Relaxed point defects in In2SbAs (P-4m2)

Each is one defect in a periodic cell, named by the atoms that it adds and removes. Nearby atoms may have rearranged, and its site needn't be the most stable one. Unless it was free, the lattice is the bulk crystal's, which may come from another functional.

C in place of one As atom (As11CIn24Sb12, atomic moments summing to 0.5 μB), loosely relaxed in r2SCAN+rVV10:
48
Lattice="-4.4563 -8.9126 -6.3086 4.4563 -8.9126 6.3086 -8.9126 4.4563 6.3086" pbc="T T T"
In -4.098 -6.974 -4.532
As -6.489 -6.768 -3.204
In -6.495 -4.522 -1.783
In -6.707 -8.861 -1.537
In -2.206 -7.38 -1.537
In -2.176 -4.486 -1.342
In -2.101 -14.197 -1.213
Sb -8.778 -4.507 -0.222
Sb -0.165 -8.859 -0.076
Sb -4.311 -8.791 -0.098
Sb -4.452 -13.332 -0.037
Sb -8.991 -8.877 0.116
Sb -4.509 -4.365 0.179
Sb 0.101 -4.281 0.289
In -0.046 -11.109 1.641
In -4.311 -11.04 1.61
In -4.606 -6.706 1.729
In -0.016 -6.706 1.715
In -8.998 -6.53 1.683
In -9.193 -2.545 1.721
In -4.627 -2.138 1.839
In -0.067 -1.917 1.801
C -11.103 -3.46 2.55
As -11.152 -5.358 2.919
As 2.211 -11.394 3.134
As -6.588 -11.147 3.068
As -2.18 -11.135 3.185
As -6.799 -6.657 3.226
As -2.301 -6.742 3.159
As -6.911 -2.224 3.223
As -2.328 -2.154 3.247
In -6.637 -13.402 4.542
In 2.128 -9.187 4.556
In -6.661 -8.941 4.573
In -2.257 -4.49 4.561
In -2.285 -8.93 4.714
In -6.74 -4.426 4.716
In -6.751 0.005 4.688
Sb -0.009 -8.921 6.34
Sb -4.447 -4.534 6.325
Sb -4.536 -9.097 6.41
Sb -8.728 -9.056 6.492
In -4.437 -6.799 7.993
In 0.106 -6.668 8.005
In -4.392 -2.282 7.975
As -2.175 -6.742 9.431
As -6.662 -2.497 9.415
Sb -4.513 -4.434 12.392

C in place of one As atom (As23CIn48Sb24, charge -1), relaxed in r2SCAN+rVV10:
96
Lattice="0 8.9126 -12.6172 8.9126 13.3689 0 8.9126 -13.3689 0" pbc="T T T"
Sb 8.944 -0.078 -12.559
Sb 8.918 4.447 -12.607
Sb 13.368 4.449 -12.607
Sb 4.459 4.467 -12.61
Sb 8.915 8.911 -12.604
Sb 13.374 8.911 -12.602
Sb 4.429 8.994 -12.552
Sb 4.434 13.288 -12.561
Sb 13.384 13.373 -12.613
Sb 8.911 17.834 -12.611
Sb 8.947 -4.379 -12.549
In 4.463 2.237 -10.925
In 8.937 2.2 -10.942
In 13.334 2.199 -10.944
In 4.418 6.714 -10.942
In 8.899 6.677 -10.922
In 13.37 6.678 -10.918
In 8.854 11.142 -10.919
In 13.427 11.144 -10.919
In 8.902 15.601 -10.929
In 8.935 20.079 -10.939
In 9.272 -2.225 -10.723
In 4.082 11.144 -10.728
As 6.798 -2.224 -9.498
C 11.136 -2.226 -9.459
As 6.699 2.217 -9.459
As 6.661 6.701 -9.461
As 15.609 6.7 -9.456
As 6.564 11.144 -9.506
As 11.141 11.14 -9.474
As 6.665 15.584 -9.466
As 11.138 15.64 -9.456
As 11.137 2.096 -9.428
As 11.134 6.642 -9.448
As 2.223 6.823 -9.425
In 11.141 -4.082 -8.194
In 11.143 -0.365 -8.2
In 6.71 -4.422 -7.987
In 6.715 -0.025 -7.986
In 11.143 4.372 -8.003
In 2.228 4.544 -8.01
In 6.683 4.461 -8.008
In 15.6 4.455 -8.01
In 6.656 8.949 -7.993
In 11.14 8.9 -7.992
In 6.66 13.34 -7.995
In 11.144 13.382 -8.003
Sb 8.985 -4.416 -6.36
Sb 8.995 -0.029 -6.366
Sb 13.296 -0.03 -6.371
Sb 4.384 8.95 -6.362
Sb 4.465 0.001 -6.317
Sb 13.374 4.448 -6.311
Sb 0.003 4.459 -6.314
Sb 4.454 4.457 -6.314
Sb 8.911 4.45 -6.313
Sb 8.898 8.903 -6.31
Sb 13.382 8.906 -6.306
Sb 8.907 13.368 -6.32
In 8.936 -6.652 -4.67
In 8.931 2.198 -4.663
In 13.346 2.193 -4.664
In 4.424 6.714 -4.67
In 4.453 -2.225 -4.627
In 8.885 -2.216 -4.635
In 13.39 -2.217 -4.638
In 4.44 2.227 -4.625
In 8.899 6.675 -4.62
In 13.381 6.674 -4.617
In 8.909 11.14 -4.631
In 8.918 15.593 -4.628
As 6.718 -6.692 -3.152
As 11.137 -6.675 -3.155
As 11.14 -2.221 -3.169
As 6.693 2.219 -3.176
As 11.139 2.224 -3.154
As 15.583 2.214 -3.174
As 6.647 6.679 -3.158
As 11.14 6.679 -3.151
As 11.136 11.14 -3.155
As 6.666 -2.204 -3.127
As 2.223 2.229 -3.134
As 6.697 11.164 -3.129
In 6.69 -4.453 -1.684
In 11.143 -4.441 -1.689
In 2.231 -0.014 -1.661
In 11.146 -0.005 -1.681
In 6.652 4.435 -1.669
In 11.146 4.45 -1.677
In 15.636 4.431 -1.666
In 2.232 4.477 -1.666
In 6.681 8.915 -1.686
In 11.142 8.914 -1.683
In 6.656 0.03 -1.641
In 15.633 0.026 -1.639
Sb 8.905 4.456 0.001

Mg in place of one In atom (As24In47MgSb24, charge -1), relaxed in r2SCAN+rVV10:
96
Lattice="0 8.9126 -12.6172 8.9126 13.3689 0 8.9126 -13.3689 0" pbc="T T T"
Sb 8.915 -4.364 -12.581
Sb 8.915 -0.087 -12.587
Sb 8.914 4.453 -12.614
Sb 8.914 17.824 -12.607
In 8.908 2.178 -10.986
In 8.908 20.105 -10.985
In 4.459 2.214 -10.944
In 13.357 2.216 -10.942
In 4.444 6.696 -10.942
In 8.909 6.682 -10.941
In 13.373 6.693 -10.943
In 4.448 11.144 -10.913
In 8.91 11.14 -10.94
In 13.373 11.139 -10.921
In 8.908 15.596 -10.938
Mg 8.911 -2.22 -10.842
As 6.681 -2.224 -9.49
As 11.138 -2.224 -9.487
As 6.69 2.213 -9.47
As 11.127 2.213 -9.468
As 2.214 6.698 -9.468
As 6.678 6.681 -9.466
As 11.141 6.679 -9.466
As 15.604 6.7 -9.468
As 6.691 11.143 -9.466
As 11.132 11.14 -9.47
As 6.677 15.599 -9.464
As 11.141 15.597 -9.465
In 6.665 -0.033 -8.007
In 11.158 -0.033 -8.005
In 6.686 4.441 -8.004
In 11.141 4.44 -8.003
In 2.224 4.469 -8.004
In 15.601 4.472 -8.003
In 2.245 8.949 -8.011
In 6.683 8.913 -7.996
In 11.148 8.912 -7.998
In 15.583 8.953 -8.014
In 6.684 13.371 -7.99
In 11.144 13.368 -7.993
Sb 8.913 -4.453 -6.328
Sb 4.457 0.009 -6.298
Sb 8.911 -0.001 -6.324
Sb 13.369 0.012 -6.298
Sb 4.456 4.448 -6.316
Sb 8.913 4.446 -6.31
Sb 13.37 4.449 -6.314
Sb 0.001 4.453 -6.305
Sb 4.456 8.899 -6.307
Sb 8.917 8.901 -6.313
Sb 13.374 8.902 -6.306
Sb 8.915 13.373 -6.303
In 8.909 -6.669 -4.642
In 4.451 -2.231 -4.634
In 8.908 -2.227 -4.642
In 13.366 -2.231 -4.637
In 4.439 2.231 -4.618
In 8.909 2.212 -4.633
In 13.38 2.231 -4.616
In 4.46 6.676 -4.633
In 8.91 6.673 -4.63
In 13.36 6.678 -4.634
In 8.912 11.133 -4.632
In 8.909 15.601 -4.612
As 6.677 -6.681 -3.166
As 11.143 -6.682 -3.168
As 6.681 -2.224 -3.158
As 11.137 -2.226 -3.161
As 6.681 2.227 -3.157
As 11.138 2.226 -3.156
As 6.685 6.672 -3.151
As 11.137 6.674 -3.151
As 6.679 11.134 -3.159
As 11.142 11.137 -3.154
As 2.225 2.232 -3.137
As 15.595 2.23 -3.137
In 6.73 -8.893 -1.672
In 11.1 -8.893 -1.671
In 6.688 -4.454 -1.691
In 11.138 -4.456 -1.692
In 2.187 -0.012 -1.666
In 6.676 0.002 -1.68
In 11.151 0 -1.682
In 15.644 -0.018 -1.671
In 6.681 4.448 -1.677
In 11.149 4.449 -1.679
In 6.692 8.905 -1.687
In 11.136 8.907 -1.686
Sb 4.458 -4.457 -0.001
Sb 13.37 -4.459 -0.002
Sb 4.45 0.011 -0.005
Sb 8.914 0 -0.004
Sb 13.381 0.006 -0.009
Sb 4.45 4.445 -0.008
Sb 13.381 4.444 -0.011
Sb 8.916 4.454 -0.001

V in place of one In atom (As12In23Sb12V, charge +2), relaxed in r2SCAN+rVV10:
48
Lattice="-4.4563 -8.9126 -6.3086 4.4563 -8.9126 6.3086 -8.9126 4.4563 6.3086" pbc="T T T"
As -6.52 -6.682 -3.317
As -2.354 -6.681 -3.311
In -2.241 -13.389 -1.665
In -6.663 -8.919 -1.72
In -2.261 -8.914 -1.701
In -6.65 -4.444 -1.714
In -2.261 -4.445 -1.705
Sb -4.463 -13.35 0.014
Sb -4.47 -8.908 -0.005
Sb -8.896 -4.493 -0.022
Sb -4.468 -4.49 0.014
Sb 0.012 -17.615 0.151
Sb 0.005 -13.573 0.162
In -8.89 -2.242 1.633
In 0.014 -11.154 1.717
In -4.451 -11.126 1.69
In -8.922 -6.709 1.671
In -4.483 -6.713 1.714
In -0.003 -6.688 1.68
In -4.494 -2.25 1.68
In -0.008 -2.217 1.715
V 0.01 -15.606 1.788
As -6.694 -11.128 3.149
As -2.228 -6.687 3.145
As -2.251 -2.229 3.133
As -2.223 -11.131 3.153
As -11.128 -6.7 3.161
As -6.727 -6.711 3.179
As -6.715 -2.243 3.166
In -6.67 -13.337 4.615
In -6.686 -8.935 4.644
In -2.214 -8.9 4.617
In 2.222 -8.874 4.634
In -6.688 -4.473 4.614
In -2.226 -4.461 4.604
In -6.693 -0.006 4.612
Sb -4.446 -8.9 6.317
Sb 0.004 -8.922 6.335
Sb -8.924 -4.479 6.282
Sb -4.452 -4.454 6.288
Sb -8.928 0.017 6.283
Sb -4.446 0.015 6.259
In -4.436 -2.22 7.95
In -4.431 -6.665 7.979
In -0.023 -6.673 7.977
As -6.656 -2.21 9.441
As -6.645 -6.653 9.469
As -2.229 -6.671 9.493

V in place of one In atom (As12In23Sb12V, atomic moments summing to 1.9 μB), loosely relaxed in r2SCAN+rVV10:
48
Lattice="-4.4563 -8.9126 -6.3086 4.4563 -8.9126 6.3086 -8.9126 4.4563 6.3086" pbc="T T T"
As -6.595 -6.686 -3.252
As -2.314 -6.688 -3.237
As -2.222 -11.151 -3.141
In -2.2 -13.372 -1.653
In -6.684 -8.899 -1.733
In -2.237 -8.895 -1.705
In -6.68 -4.482 -1.724
In -2.237 -4.473 -1.706
Sb -8.902 -8.905 -0.022
Sb -4.47 -8.92 -0.018
Sb -0.011 -8.934 -0.005
Sb -8.902 -4.464 -0.013
Sb -4.467 -4.463 -0.009
Sb -0.009 -4.439 -0.005
Sb 0.02 -17.681 0.102
Sb 0.013 -13.511 0.103
In 0.011 -11.183 1.679
In -4.453 -11.138 1.68
In -8.922 -6.687 1.676
In -4.469 -6.7 1.673
In 0.014 -6.686 1.679
In -8.928 -2.232 1.668
In -4.478 -2.233 1.672
In 0.003 -2.186 1.675
V 0.003 -15.596 1.773
As -2.223 -11.143 3.148
As -2.228 -6.686 3.136
As -2.239 -2.233 3.135
As -6.681 -11.133 3.157
As -6.7 -6.7 3.161
As -6.705 -2.234 3.157
In -6.698 -13.353 4.636
In -6.706 -8.917 4.646
In -2.223 -8.911 4.606
In -6.693 -4.465 4.619
In -2.232 -4.457 4.604
In -6.691 -0.002 4.62
In 2.262 -8.899 4.656
Sb -4.448 -8.908 6.305
Sb -0.004 -8.909 6.311
Sb -4.455 -4.455 6.301
Sb -0.006 -4.453 6.305
In -4.454 -6.682 7.987
In -0.004 -6.676 7.99
In -4.445 -2.22 7.98
As -6.667 -6.669 9.477
As -2.229 -6.672 9.478
As -6.669 -2.222 9.469

V in place of one In atom (As12In23Sb12V, charge -2, atomic moments summing to 3 μB), loosely relaxed in r2SCAN+rVV10:
48
Lattice="-4.4563 -8.9126 -6.3086 4.4563 -8.9126 6.3086 -8.9126 4.4563 6.3086" pbc="T T T"
As -6.667 -6.682 -3.267
In -2.143 -13.357 -1.675
In -6.692 -8.859 -1.735
In -2.2 -8.851 -1.726
In -6.717 -4.504 -1.731
In -2.212 -4.518 -1.736
Sb -4.421 -13.391 -0.008
Sb -8.899 -8.893 0.005
Sb -4.449 -8.905 -0.029
Sb -0.001 -8.935 0.018
Sb -4.46 -4.457 -0.039
Sb -8.936 -4.441 -0.021
Sb -0.016 -4.433 0.024
Sb -0.029 -17.619 0.11
Sb 0 -13.59 0.108
In -0.007 -11.241 1.632
In 0.028 -2.133 1.643
In -4.465 -11.144 1.654
In -4.458 -6.677 1.664
In 0.021 -6.682 1.686
In -8.913 -6.65 1.684
In -8.885 -2.235 1.704
In -4.422 -2.23 1.661
V -0.004 -15.604 1.877
As -11.173 -2.234 3.047
As -2.23 -11.152 3.132
As -2.222 -6.683 3.147
As -2.198 -2.218 3.144
As 2.204 -11.166 3.157
As -6.681 -11.134 3.154
As -11.126 -6.66 3.168
As -6.68 -6.672 3.16
As -6.639 -2.229 3.153
In -6.76 -8.907 4.645
In -2.221 -8.926 4.609
In 2.286 -8.933 4.631
In -6.682 -4.447 4.629
In -2.199 -4.444 4.617
In -6.698 -0.009 4.645
In -6.78 -13.363 4.656
Sb -4.466 -8.938 6.279
Sb 0.012 -8.9 6.298
Sb -4.437 -4.462 6.31
In -4.498 -6.719 7.978
In -0.064 -6.689 8.031
In -4.452 -2.219 7.991
As -2.299 -6.695 9.488
As -6.673 -2.23 9.475

V in place of one In atom (As12In23Sb12V, charge -1, atomic moments summing to 2.5 μB), loosely relaxed in r2SCAN+rVV10:
48
Lattice="-4.4563 -8.9126 -6.3086 4.4563 -8.9126 6.3086 -8.9126 4.4563 6.3086" pbc="T T T"
V -4.422 -6.682 -4.395
As -6.681 -6.686 -3.292
As -2.223 -11.144 -3.144
In -6.699 -8.87 -1.748
In -2.213 -8.876 -1.728
In -6.701 -4.503 -1.748
In -2.22 -4.496 -1.732
In -2.173 -13.366 -1.643
Sb -8.9 -8.905 -0.008
Sb -4.464 -8.917 -0.041
Sb -0.008 -8.94 0.001
Sb -8.904 -4.457 -0.021
Sb -4.465 -4.469 -0.037
Sb -0.016 -4.435 0.005
Sb -0.01 -17.616 0.127
Sb -0.004 -13.575 0.123
In -0.002 -11.222 1.643
In 0.02 -2.148 1.64
In -4.471 -11.143 1.66
In -8.917 -6.674 1.681
In -4.47 -6.698 1.659
In 0.011 -6.688 1.674
In -8.826 -2.228 1.666
In -4.426 -2.236 1.651
As -11.092 -2.233 3.049
As -2.235 -11.149 3.13
As -2.234 -6.685 3.133
As -2.208 -2.222 3.134
As -6.686 -11.13 3.159
As 2.211 -11.136 3.166
As -6.69 -6.701 3.164
As 2.226 -6.684 3.169
As -6.624 -2.231 3.162
In -2.225 -8.92 4.598
In -6.688 -4.463 4.62
In -2.225 -4.448 4.604
In -6.694 0 4.636
In -6.751 -13.342 4.674
In -6.747 -8.92 4.67
In 2.279 -8.913 4.668
Sb -4.451 -8.909 6.291
Sb -0.009 -8.903 6.302
Sb -4.453 -4.457 6.306
Sb -0.004 -4.468 6.298
In -4.484 -6.692 7.992
In -0.078 -6.681 8.013
In -4.46 -2.224 7.992
As -2.289 -6.667 9.503

V in place of one In atom (As12In23Sb12V, charge +1, atomic moments summing to 1.3 μB), loosely relaxed in r2SCAN+rVV10:
48
Lattice="-4.4563 -8.9126 -6.3086 4.4563 -8.9126 6.3086 -8.9126 4.4563 6.3086" pbc="T T T"
As -6.615 -6.687 -3.266
As -2.297 -6.692 -3.244
As -2.23 -11.153 -3.137
In -2.182 -13.373 -1.651
In -6.672 -8.918 -1.722
In -2.225 -8.9 -1.705
In -6.668 -4.46 -1.722
In -2.23 -4.468 -1.71
Sb -4.46 -8.917 -0.017
Sb -0.01 -8.929 -0.003
Sb -8.9 -4.473 -0.032
Sb -4.463 -4.469 -0.009
Sb -0.014 -4.439 -0.004
Sb 0.018 -17.677 0.111
Sb 0.003 -13.519 0.124
In 0.017 -11.179 1.67
In -4.441 -11.139 1.683
In -8.932 -6.691 1.696
In -4.476 -6.7 1.689
In 0.02 -6.683 1.674
In -8.91 -2.223 1.674
In -4.472 -2.235 1.674
In 0.009 -2.184 1.669
V -0.006 -15.603 1.812
As -2.215 -11.138 3.141
As -2.227 -6.688 3.126
As -2.233 -2.233 3.129
As -6.67 -11.131 3.15
As 2.235 -11.119 3.172
As -6.708 -6.707 3.167
As -6.696 -2.239 3.152
In -6.713 -13.34 4.639
In -2.224 -8.905 4.601
In -6.704 -4.467 4.618
In -2.224 -4.464 4.593
In -6.706 -0.005 4.615
In -6.731 -8.929 4.654
In 2.271 -8.893 4.655
Sb -4.456 -8.899 6.286
Sb -0.003 -8.915 6.301
Sb -4.453 -4.455 6.28
Sb -0.001 -4.452 6.295
Sb -4.447 0.008 6.267
In -4.463 -6.675 8.006
In -0.032 -6.68 7.99
In -4.442 -2.23 7.996
As -2.241 -6.667 9.483
As -6.666 -2.216 9.469

Co in place of one In atom (As12CoIn23Sb12, atomic moments summing to 1.9 μB), relaxed in r2SCAN+rVV10:
48
Lattice="-4.4563 -8.9126 -6.3086 4.4563 -8.9126 6.3086 -8.9126 4.4563 6.3086" pbc="T T T"
As -6.489 -6.671 -3.295
As -2.415 -6.692 -3.292
As -2.23 -11.15 -3.134
In -2.187 -13.397 -1.65
In -6.661 -8.851 -1.743
In -2.252 -8.868 -1.727
In -6.663 -4.514 -1.721
In -2.251 -4.511 -1.728
Sb -0.024 -8.964 -0.013
Sb -8.894 -8.897 -0.035
Sb -4.461 -8.918 -0.008
Sb -8.901 -4.456 -0.014
Sb -4.454 -4.459 0.002
Sb -0.021 -4.414 -0.015
Sb 0.01 -17.563 0.118
Sb 0.011 -13.628 0.119
In 0.015 -11.231 1.707
In -4.438 -11.149 1.677
In -8.935 -6.684 1.672
In -4.483 -6.695 1.685
In 0.002 -6.685 1.677
In -8.987 -2.234 1.688
In -4.487 -2.22 1.674
In -0.009 -2.141 1.695
Co 0.005 -15.594 1.752
As -6.674 -11.145 3.147
As -2.232 -6.686 3.14
As -2.244 -2.208 3.146
As -2.216 -11.158 3.162
As -6.717 -6.711 3.172
As -6.729 -2.235 3.15
In -6.713 -13.35 4.65
In -6.714 -8.944 4.649
In -2.217 -8.912 4.618
In -6.693 -4.465 4.616
In -2.225 -4.451 4.607
In -6.688 0.001 4.61
In 2.267 -8.888 4.661
Sb -4.456 -8.915 6.306
Sb 0.007 -8.891 6.315
Sb -4.457 -4.459 6.302
Sb 0.007 -4.465 6.301
In -4.442 -6.685 7.989
In 0.063 -6.67 8.031
In -4.438 -2.214 7.965
As -6.674 -2.228 9.448
As -6.66 -6.68 9.488
As -2.213 -6.665 9.476

Co in place of one In atom (As12CoIn23Sb12, charge +2), loosely relaxed in r2SCAN+rVV10:
48
Lattice="-4.4563 -8.9126 -6.3086 4.4563 -8.9126 6.3086 -8.9126 4.4563 6.3086" pbc="T T T"
Sb -4.421 -8.591 -6.026
As -6.432 -6.682 -3.408
As -2.433 -6.694 -3.384
In -6.623 -8.9 -1.8
In -2.254 -8.899 -1.77
In -6.627 -4.48 -1.802
In -2.28 -4.483 -1.752
In -2.164 -13.409 -1.642
Sb -8.855 -8.888 -0.081
Sb -4.434 -13.359 0.001
Sb -4.45 -8.912 -0.045
Sb -8.867 -4.477 -0.038
Sb -4.479 -4.475 -0.012
Sb 0.042 -13.685 0.276
In -8.928 -2.246 1.643
In 0.047 -11.174 1.715
In -4.441 -11.126 1.664
In -8.909 -6.701 1.652
In -4.495 -6.713 1.683
In 0.021 -6.688 1.676
In -4.5 -2.226 1.656
In 0.005 -2.187 1.705
Co 0.023 -15.588 1.815
As -2.212 -11.126 3.127
As -2.226 -6.687 3.113
As -2.246 -2.244 3.111
As -6.671 -11.126 3.155
As -11.108 -6.726 3.157
As -6.72 -6.722 3.185
As -6.72 -2.239 3.156
In -2.213 -8.9 4.586
In -6.668 -4.468 4.602
In -2.218 -4.468 4.587
In -6.679 -0.009 4.618
In -6.7 -13.313 4.655
In -6.704 -8.947 4.666
In 2.292 -8.85 4.68
Sb -4.43 -8.9 6.33
Sb 0.01 -8.882 6.331
Sb -8.925 -4.489 6.255
Sb -4.432 -4.454 6.297
Sb -8.94 0.031 6.262
In -4.405 -2.201 7.936
In -4.419 -6.665 7.992
In -0.002 -6.651 8.008
As -6.633 -2.216 9.434
As -2.22 -6.651 9.522
As -6.627 -6.64 9.496

Co in place of one In atom (As12CoIn23Sb12, charge -2, atomic moments summing to 1.8 μB), loosely relaxed in r2SCAN+rVV10:
48
Lattice="-4.4563 -8.9126 -6.3086 4.4563 -8.9126 6.3086 -8.9126 4.4563 6.3086" pbc="T T T"
As -6.554 -6.685 -3.325
As -2.368 -6.689 -3.337
As -2.236 -11.147 -3.147
In -6.678 -8.84 -1.765
In -2.229 -8.839 -1.779
In -6.685 -4.528 -1.767
In -2.23 -4.538 -1.779
In -2.112 -13.354 -1.615
Sb -4.436 -13.385 -0.003
Sb -8.887 -8.904 -0.013
Sb -4.452 -8.92 -0.034
Sb -0.025 -8.923 -0.016
Sb -4.453 -4.458 -0.04
Sb -8.901 -4.444 -0.035
Sb -0.03 -4.45 -0.012
Sb -0.003 -17.547 0.203
Sb 0.01 -13.642 0.194
In 0.002 -11.225 1.602
In 0.013 -2.144 1.602
In -4.477 -11.145 1.68
In -8.929 -6.66 1.674
In -4.47 -6.688 1.657
In 0.03 -6.687 1.685
In -8.94 -2.238 1.7
In -4.438 -2.226 1.656
Co -0.005 -15.591 1.847
As -2.222 -11.151 3.128
As -2.228 -6.686 3.141
As -6.668 -2.229 3.138
As -2.206 -2.218 3.134
As -6.691 -11.14 3.19
As 2.205 -11.138 3.166
As -6.693 -6.695 3.161
As 2.24 -6.687 3.196
In -2.222 -8.928 4.611
In -6.688 -4.453 4.615
In -2.214 -4.443 4.612
In -6.69 -0.006 4.63
In -6.792 -13.368 4.71
In -6.785 -8.908 4.693
In 2.336 -8.93 4.698
Sb -4.465 -8.925 6.292
Sb 0.013 -8.889 6.301
Sb -4.452 -4.462 6.314
In -4.477 -6.707 8.004
In -4.452 -2.22 8.006
In 0.005 -6.681 8.051
As -2.26 -6.672 9.493

Co in place of one In atom (As12CoIn23Sb12, charge -4, atomic moments summing to 1.8 μB), loosely relaxed in r2SCAN+rVV10:
48
Lattice="-4.4563 -8.9126 -6.3086 4.4563 -8.9126 6.3086 -8.9126 4.4563 6.3086" pbc="T T T"
As -2.441 -6.692 -3.359
As -6.466 -6.686 -3.347
As -2.223 -11.13 -3.144
In -6.679 -8.822 -1.777
In -2.247 -8.822 -1.787
In -2.252 -4.554 -1.792
In -6.7 -4.543 -1.779
In -2.091 -13.35 -1.638
Sb -4.407 -13.396 -0.003
Sb -8.89 -8.881 -0.011
Sb -4.456 -8.911 -0.017
Sb -0.03 -8.916 -0.009
Sb -4.462 -4.456 -0.029
Sb -0.043 -4.453 -0.001
Sb -8.923 -4.438 -0.046
Sb -0.025 -17.539 0.22
Sb 0.005 -13.666 0.212
In 0.001 -11.234 1.595
In 0.018 -2.139 1.605
In -4.463 -11.153 1.674
In -4.458 -6.68 1.674
In 0.037 -6.685 1.692
In -8.924 -6.637 1.676
In -8.974 -2.251 1.729
In -4.42 -2.222 1.667
Co 0.001 -15.6 1.821
As -2.206 -11.156 3.136
As -6.661 -2.221 3.133
As 2.203 -11.152 3.17
As -6.679 -11.143 3.184
As -6.683 -6.687 3.17
As -2.209 -6.688 3.159
As -2.18 -2.214 3.152
In -2.233 -8.935 4.613
In -6.698 -4.438 4.61
In -2.21 -4.443 4.615
In -6.71 -0.003 4.626
In -6.836 -13.377 4.697
In -6.814 -8.912 4.679
In 2.336 -8.932 4.677
Sb -4.482 -8.947 6.294
Sb 0.023 -8.885 6.306
Sb -4.45 -4.464 6.324
In -4.487 -6.725 8.001
In -4.443 -2.206 7.994
In 0.043 -6.683 8.076
As -2.259 -6.679 9.488
As -6.653 -2.228 9.498

Co in place of one In atom (As12CoIn23Sb12, charge -3, atomic moments summing to 1.2 μB), loosely relaxed in r2SCAN+rVV10:
48
Lattice="-4.4563 -8.9126 -6.3086 4.4563 -8.9126 6.3086 -8.9126 4.4563 6.3086" pbc="T T T"
As -6.474 -6.686 -3.357
As -2.434 -6.691 -3.379
In -6.648 -8.826 -1.776
In -2.219 -8.818 -1.804
In -2.223 -4.553 -1.809
In -6.666 -4.539 -1.777
In -2.072 -13.346 -1.644
Sb -8.899 -4.435 -0.06
Sb -4.388 -13.389 0
Sb -8.867 -8.883 -0.026
Sb -4.431 -8.911 -0.029
Sb -0.018 -8.912 -0.017
Sb -4.433 -4.45 -0.042
Sb -0.029 -4.454 -0.011
Sb -0.011 -17.537 0.214
Sb 0.013 -13.667 0.208
In 0.006 -11.232 1.586
In 0.028 -2.141 1.597
In -4.459 -11.144 1.679
In -4.452 -6.676 1.663
In 0.045 -6.683 1.686
In -8.917 -6.637 1.665
In -8.967 -2.247 1.711
In -4.417 -2.222 1.662
Co 0.002 -15.601 1.819
As -2.201 -11.148 3.13
As -2.205 -6.683 3.147
As -6.666 -2.22 3.122
As -2.178 -2.22 3.14
As -6.686 -11.137 3.18
As 2.208 -11.149 3.152
As -11.129 -6.674 3.152
As -6.685 -6.678 3.159
In -2.195 -8.928 4.619
In -6.679 -4.434 4.614
In -2.177 -4.442 4.62
In -6.687 -0.004 4.63
In -6.812 -13.374 4.703
In -6.799 -8.903 4.685
In 2.365 -8.932 4.663
Sb -4.46 -8.941 6.272
Sb 0.053 -8.884 6.299
Sb -4.429 -4.463 6.306
In -4.478 -6.724 7.989
In -4.439 -2.205 7.986
In 0.041 -6.682 8.071
As -2.261 -6.681 9.482
As -6.65 -2.224 9.49

Co in place of one In atom (As12CoIn23Sb12, charge -1, atomic moments summing to 2.6 μB), loosely relaxed in r2SCAN+rVV10:
48
Lattice="-4.4563 -8.9126 -6.3086 4.4563 -8.9126 6.3086 -8.9126 4.4563 6.3086" pbc="T T T"
As -6.501 -6.682 -3.29
As -2.411 -6.692 -3.29
As -2.242 -11.152 -3.145
In -6.665 -8.856 -1.753
In -2.246 -8.863 -1.746
In -6.665 -4.513 -1.744
In -2.245 -4.515 -1.749
In -2.153 -13.364 -1.631
Sb -4.446 -13.374 -0.001
Sb -8.888 -8.904 -0.027
Sb -4.46 -8.922 -0.011
Sb -0.026 -8.925 -0.013
Sb -8.896 -4.457 -0.028
Sb -4.455 -4.453 -0.011
Sb -0.025 -4.449 -0.018
Sb 0.014 -17.628 0.153
Sb 0.009 -13.563 0.153
In 0.013 -11.196 1.645
In -0.007 -2.175 1.64
Co 0 -15.594 1.731
In -4.458 -11.145 1.693
In -8.938 -6.677 1.673
In -4.473 -6.69 1.674
In 0.022 -6.685 1.683
In -8.995 -2.239 1.688
In -4.477 -2.222 1.674
As -2.211 -11.149 3.148
As -2.227 -6.686 3.144
As -6.724 -2.231 3.14
As -2.233 -2.222 3.142
As -6.686 -11.142 3.179
As 2.234 -11.132 3.168
As -6.706 -6.702 3.162
As 2.244 -6.682 3.181
In -2.221 -8.919 4.616
In -6.698 -4.458 4.615
In -2.225 -4.45 4.614
In -6.689 -0.002 4.618
In -6.743 -13.371 4.676
In -6.75 -8.916 4.673
In 2.309 -8.916 4.679
Sb -4.461 -8.915 6.304
Sb 0.014 -8.896 6.305
Sb -4.459 -4.455 6.311
In -4.45 -6.69 8.001
In 0.066 -6.678 8.027
In -4.446 -2.213 7.992
As -2.208 -6.671 9.472

Co in place of one In atom (As12CoIn23Sb12, charge +1, atomic moments summing to 1.3 μB), loosely relaxed in r2SCAN+rVV10:
48
Lattice="-4.4563 -8.9126 -6.3086 4.4563 -8.9126 6.3086 -8.9126 4.4563 6.3086" pbc="T T T"
As -6.471 -6.672 -3.288
As -2.454 -6.69 -3.28
As -2.231 -11.15 -3.143
In -2.184 -13.395 -1.67
In -6.662 -8.859 -1.745
In -2.273 -8.882 -1.727
In -6.669 -4.509 -1.722
In -2.282 -4.501 -1.721
Sb -4.434 -13.37 0.004
Sb -0.036 -8.967 -0.018
Sb -4.472 -8.923 0
Sb -8.922 -4.458 -0.011
Sb -4.48 -4.464 0.023
Sb -0.035 -4.411 -0.024
Sb 0.017 -13.648 0.149
Sb 0 -17.548 0.154
In 0.01 -11.229 1.708
In -4.439 -11.146 1.692
In -8.934 -6.686 1.668
In -4.481 -6.704 1.696
In 0.008 -6.683 1.671
In -9.017 -2.238 1.684
In -4.509 -2.227 1.691
In -0.02 -2.148 1.694
Co -0.003 -15.594 1.761
As -2.221 -6.687 3.144
As -2.217 -11.155 3.171
As -6.683 -11.143 3.153
As -6.72 -6.708 3.175
As -6.759 -2.236 3.157
As -2.252 -2.214 3.151
In -6.733 -13.351 4.638
In -6.722 -8.939 4.637
In -2.219 -8.908 4.613
In 2.261 -8.885 4.644
In -6.702 -4.466 4.614
In -2.222 -4.455 4.606
In -6.7 0.003 4.604
Sb -4.462 -8.914 6.322
Sb 0.014 -8.896 6.338
Sb -4.457 -4.457 6.3
Sb -4.448 0.023 6.264
In -4.445 -6.679 7.989
In 0.063 -6.665 8.026
In -4.43 -2.207 7.952
As -6.663 -2.226 9.44
As -6.663 -6.679 9.488
As -2.213 -6.664 9.474
